Relaxed structures: P63/mmc AgCoO2(10-10) on F-43m GaAs(110)

2 cells of AgCoO2(10-10) on 3 of GaAs(110), with [1-210] along [001]; the film is strained by −1.0% and −2.1% in the plane and +1.2% along its normal. The learned potential PET-MAD placed the film on the substrate, for up to three pairs of terminations. DFT then relaxed up to 6 Å on each side of the interface, with the rest of the substrate held and the rest of the film rigid, and the same atoms of each slab alone.

The interface (36 Ag, 36 As, 36 Co, 36 Ga and 72 O atoms), relaxed in r2SCAN+rVV10:
216
Lattice="0 5.6497 0 -11.9848 0 0 0 0 60.48" pbc="T T F"
As -7.998 1.229 7.405
As -4.003 1.229 7.405
As -0.008 1.229 7.405
Ga -9.995 2.421 8.075
Ga -6 2.421 8.075
Ga -2.005 2.421 8.075
Ga -7.991 0.015 9.559
Ga -3.996 0.015 9.559
Ga -0.001 0.015 9.559
As -9.99 4.246 9.659
As -5.995 4.246 9.659
As -2 4.246 9.659
As -7.991 1.387 11.625
As -3.996 1.387 11.625
As -0.001 1.387 11.625
Ga -9.987 2.811 11.656
Ga -5.992 2.811 11.656
Ga -1.998 2.811 11.656
Ga -7.99 0 13.638
Ga -3.995 0 13.638
Ga 0 0 13.638
As -9.987 4.237 13.638
As -5.992 4.237 13.638
As -1.997 4.237 13.638
As -7.99 1.412 15.636
As -3.995 1.412 15.636
As 0 1.412 15.636
Ga -9.987 2.825 15.636
Ga -5.992 2.825 15.636
Ga -1.997 2.825 15.636
Ga -7.99 0 17.633
Ga -3.995 0 17.633
Ga 0 0 17.633
As -9.987 4.237 17.633
As -5.992 4.237 17.633
As -1.997 4.237 17.633
As -7.99 1.412 19.63
As -3.995 1.412 19.63
As 0 1.412 19.63
Ga -9.987 2.825 19.63
Ga -5.992 2.825 19.63
Ga -1.997 2.825 19.63
Ga -7.99 0 21.628
Ga -3.995 0 21.628
Ga 0 0 21.628
As -9.987 4.237 21.628
As -5.992 4.237 21.628
As -1.997 4.237 21.628
As -7.99 1.412 23.625
As -3.995 1.412 23.625
As 0 1.412 23.625
Ga -9.987 2.825 23.625
Ga -5.992 2.825 23.625
Ga -1.997 2.825 23.625
Ga -8.012 0.011 25.638
Ga -3.967 0.011 25.638
As -5.989 4.259 25.566
Ga -11.981 5.647 25.602
As -9.995 4.236 25.657
As -1.983 4.236 25.657
Ga -5.987 2.763 27.481
As -8.023 1.443 27.64
As -3.951 1.443 27.639
As -11.979 1.464 27.583
Ga -9.983 2.863 27.706
Ga -1.99 2.862 27.705
As -5.984 4.285 29.271
Ga -11.974 5.449 29.296
Ga -8.083 5.47 29.445
Ga -3.884 5.471 29.444
As -10.068 4.143 29.845
As -1.898 4.145 29.841
O -8.078 0.113 31.368
O -3.883 0.113 31.367
Ag -5.98 2.863 31.416
O -8.057 2.818 31.465
O -3.904 2.817 31.464
Ag -5.981 0.116 31.587
Co -2.95 4.259 32.148
Co -9.007 4.259 32.153
Co -8.965 1.491 32.254
Co -2.993 1.491 32.251
Ag -11.97 0.055 32.941
Ag -11.97 2.882 32.936
O -9.948 0.038 33.013
O -2.008 0.037 33.007
O -9.927 2.885 33.045
O -2.029 2.885 33.039
O -8.062 4.304 33.834
O -3.891 4.304 33.833
O -8.08 1.454 33.867
Ag -5.977 1.506 33.912
O -3.873 1.454 33.866
Ag -5.976 4.285 33.899
Co -9.001 0.049 34.681
Co -2.951 0.049 34.678
Co -8.985 2.886 34.694
Co -2.966 2.885 34.691
Ag -11.968 1.47 35.499
O -9.916 1.472 35.535
O -2.035 1.472 35.532
Ag -11.968 4.292 35.493
O -9.913 4.29 35.534
O -2.038 4.29 35.53
O -8.04 0.058 36.334
O -3.909 0.057 36.331
O -8.036 2.883 36.344
O -3.913 2.882 36.341
Ag -5.975 0.058 36.353
Ag -5.975 2.884 36.367
Co -8.971 1.471 37.181
Co -2.979 1.47 37.178
Co -8.971 4.296 37.181
Co -2.979 4.295 37.178
Ag -11.969 0.045 38.017
O -9.912 0.051 38.022
O -2.04 0.064 38.021
Ag -11.969 2.87 38.017
O -9.912 2.876 38.022
O -2.04 2.889 38.021
O -8.033 1.479 38.84
Ag -5.976 1.455 38.84
O -3.92 1.465 38.836
O -8.033 4.303 38.84
Ag -5.976 4.279 38.84
O -3.92 4.29 38.836
Co -8.971 0.059 39.681
Co -2.979 0.057 39.678
Co -8.971 2.884 39.681
Co -2.979 2.882 39.678
Ag -11.969 1.458 40.518
O -9.912 1.463 40.522
O -2.04 1.476 40.521
Ag -11.969 4.283 40.518
O -9.912 4.288 40.522
O -2.04 4.301 40.521
Ag -5.976 0.042 41.341
O -8.033 0.066 41.34
O -3.92 0.052 41.336
O -8.033 2.891 41.34
Ag -5.976 2.867 41.341
O -3.92 2.877 41.336
Co -8.971 1.471 42.182
Co -2.979 1.47 42.179
Co -8.971 4.296 42.182
Co -2.979 4.295 42.179
Ag -11.969 0.045 43.018
O -9.912 0.051 43.022
O -2.04 0.064 43.021
Ag -11.969 2.87 43.018
O -9.912 2.876 43.022
O -2.04 2.889 43.021
O -8.033 1.479 43.841
Ag -5.976 1.455 43.841
O -3.92 1.465 43.837
O -8.033 4.303 43.841
Ag -5.976 4.279 43.841
O -3.92 4.29 43.837
Co -8.971 0.059 44.682
Co -2.979 0.057 44.679
Co -8.971 2.884 44.682
Co -2.979 2.882 44.679
Ag -11.969 1.458 45.518
O -9.912 1.463 45.523
O -2.04 1.476 45.521
Ag -11.969 4.283 45.518
O -9.912 4.288 45.523
O -2.04 4.301 45.521
Ag -5.976 0.042 46.341
O -8.033 0.066 46.341
O -3.92 0.052 46.337
O -8.033 2.891 46.341
Ag -5.976 2.867 46.341
O -3.92 2.877 46.337
Co -8.971 1.471 47.182
Co -2.979 1.47 47.179
Co -8.971 4.296 47.182
Co -2.979 4.295 47.179
Ag -11.968 0.052 48.037
O -9.905 0.058 48.022
O -2.044 0.057 48.02
Ag -11.968 2.877 48.037
O -9.905 2.883 48.022
O -2.044 2.881 48.02
O -8.026 1.471 48.828
O -3.926 1.469 48.824
O -8.026 4.296 48.828
O -3.926 4.294 48.824
Ag -5.976 1.464 48.863
Ag -5.976 4.288 48.863
Co -8.948 0.059 49.664
Co -3.004 0.057 49.66
Co -8.948 2.883 49.664
Co -3.004 2.881 49.66
O -9.886 1.471 50.478
O -2.067 1.469 50.476
O -9.886 4.296 50.478
O -2.067 4.294 50.476
Ag -11.969 1.465 50.55
Ag -11.969 4.29 50.55
O -8.034 0.057 51.349
O -3.918 0.056 51.347
O -8.034 2.881 51.349
O -3.918 2.881 51.347
Ag -5.976 0.052 51.399
Ag -5.976 2.877 51.399
Co -9.074 1.468 52.132
Co -2.876 1.469 52.129
Co -9.074 4.293 52.132
Co -2.876 4.294 52.129
O -9.901 0.055 52.962
O -2.045 0.055 52.955
O -9.901 2.88 52.962
O -2.045 2.88 52.955
Ag -11.965 0.057 53.06
Ag -11.965 2.881 53.06

The strained slab of P63/mmc AgCoO2(10-10) alone (36 Ag, 36 Co and 72 O atoms), relaxed in r2SCAN+rVV10:
144
Lattice="0 5.6497 0 -11.9848 0 0 0 0 35.84" pbc="T T F"
Ag -5.968 0.088 7.012
Ag -5.968 2.913 7.011
O -8.027 0.088 7.162
O -3.909 0.087 7.158
O -8.027 2.913 7.162
O -3.909 2.912 7.158
Co -8.867 1.5 7.982
Co -3.07 1.5 7.979
Co -8.867 4.325 7.982
Co -3.07 4.324 7.979
Ag -11.961 0.086 8.717
O -2.033 0.087 8.749
Ag -11.961 2.911 8.717
O -2.033 2.912 8.749
O -9.904 0.088 8.751
O -9.904 2.913 8.751
Ag -5.969 1.499 9.505
Ag -5.969 4.324 9.505
O -8.051 1.5 9.623
O -3.886 1.5 9.62
O -8.051 4.325 9.623
O -3.886 4.325 9.62
Co -8.985 0.088 10.436
Co -2.952 0.088 10.433
Co -8.985 2.913 10.436
Co -2.952 2.913 10.433
Ag -11.961 1.497 11.246
Ag -11.961 4.322 11.246
O -9.91 1.5 11.275
O -2.029 1.5 11.273
O -9.91 4.325 11.275
O -2.029 4.325 11.273
Ag -5.969 0.084 12.049
Ag -5.969 2.909 12.049
O -8.033 0.089 12.08
O -3.904 0.088 12.076
O -8.033 2.914 12.08
O -3.904 2.913 12.076
Co -8.965 1.502 12.921
Co -2.973 1.501 12.918
Co -8.965 4.327 12.921
Co -2.973 4.325 12.918
Ag -11.963 0.076 13.757
O -9.906 0.082 13.762
O -2.034 0.095 13.761
Ag -11.963 2.901 13.757
O -9.906 2.907 13.762
O -2.034 2.919 13.761
O -8.027 1.51 14.58
Ag -5.97 1.486 14.58
O -3.914 1.496 14.576
O -8.027 4.334 14.58
Ag -5.97 4.31 14.58
O -3.914 4.321 14.576
Co -8.965 0.09 15.422
Co -2.973 0.088 15.418
Co -8.965 2.915 15.422
Co -2.973 2.913 15.418
Ag -11.963 1.489 16.258
O -9.906 1.494 16.262
O -2.034 1.507 16.261
Ag -11.963 4.313 16.258
O -9.906 4.319 16.262
O -2.034 4.332 16.261
O -8.027 0.097 17.08
Ag -5.97 0.073 17.081
O -3.914 0.083 17.076
O -8.027 2.922 17.08
Ag -5.97 2.898 17.081
O -3.914 2.908 17.076
Co -8.965 1.502 17.922
Co -2.973 1.501 17.919
Co -8.965 4.327 17.922
Co -2.973 4.325 17.919
Ag -11.963 0.076 18.758
O -9.906 0.082 18.762
O -2.034 0.095 18.761
Ag -11.963 2.901 18.758
O -9.906 2.907 18.762
O -2.034 2.919 18.761
O -8.027 1.51 19.581
Ag -5.97 1.486 19.581
O -3.914 1.496 19.577
O -8.027 4.334 19.581
Ag -5.97 4.31 19.581
O -3.914 4.321 19.577
Co -8.965 0.09 20.422
Co -2.973 0.088 20.419
Co -8.965 2.915 20.422
Co -2.973 2.913 20.419
Ag -11.963 1.489 21.258
O -9.906 1.494 21.263
O -2.034 1.507 21.261
Ag -11.963 4.313 21.258
O -9.906 4.319 21.263
O -2.034 4.332 21.261
O -8.027 0.097 22.081
Ag -5.97 0.073 22.081
O -3.914 0.083 22.077
O -8.027 2.922 22.081
Ag -5.97 2.898 22.081
O -3.914 2.908 22.077
Co -8.965 1.502 22.922
Co -2.973 1.501 22.919
Co -8.965 4.327 22.922
Co -2.973 4.325 22.919
Ag -11.962 0.083 23.777
O -9.899 0.089 23.762
O -2.038 0.088 23.76
Ag -11.962 2.908 23.777
O -9.899 2.914 23.762
O -2.038 2.912 23.76
O -8.02 1.502 24.568
Ag -5.97 1.494 24.603
O -3.92 1.5 24.564
O -8.02 4.327 24.568
Ag -5.97 4.319 24.603
O -3.92 4.325 24.564
Co -8.942 0.09 25.404
Co -2.998 0.088 25.4
Co -8.942 2.914 25.404
Co -2.998 2.912 25.4
O -9.88 1.502 26.218
O -2.061 1.5 26.216
O -9.88 4.327 26.218
O -2.061 4.325 26.216
Ag -11.963 1.496 26.29
Ag -11.963 4.321 26.29
O -8.028 0.087 27.089
Ag -5.97 0.083 27.139
O -3.913 0.087 27.087
O -8.028 2.912 27.089
Ag -5.97 2.908 27.139
O -3.913 2.912 27.087
Co -9.068 1.499 27.872
Co -2.87 1.5 27.869
Co -9.068 4.324 27.872
Co -2.87 4.324 27.869
O -9.895 0.086 28.702
O -2.039 0.086 28.695
O -9.895 2.911 28.702
O -2.039 2.911 28.695
Ag -11.959 0.088 28.8
Ag -11.959 2.912 28.8
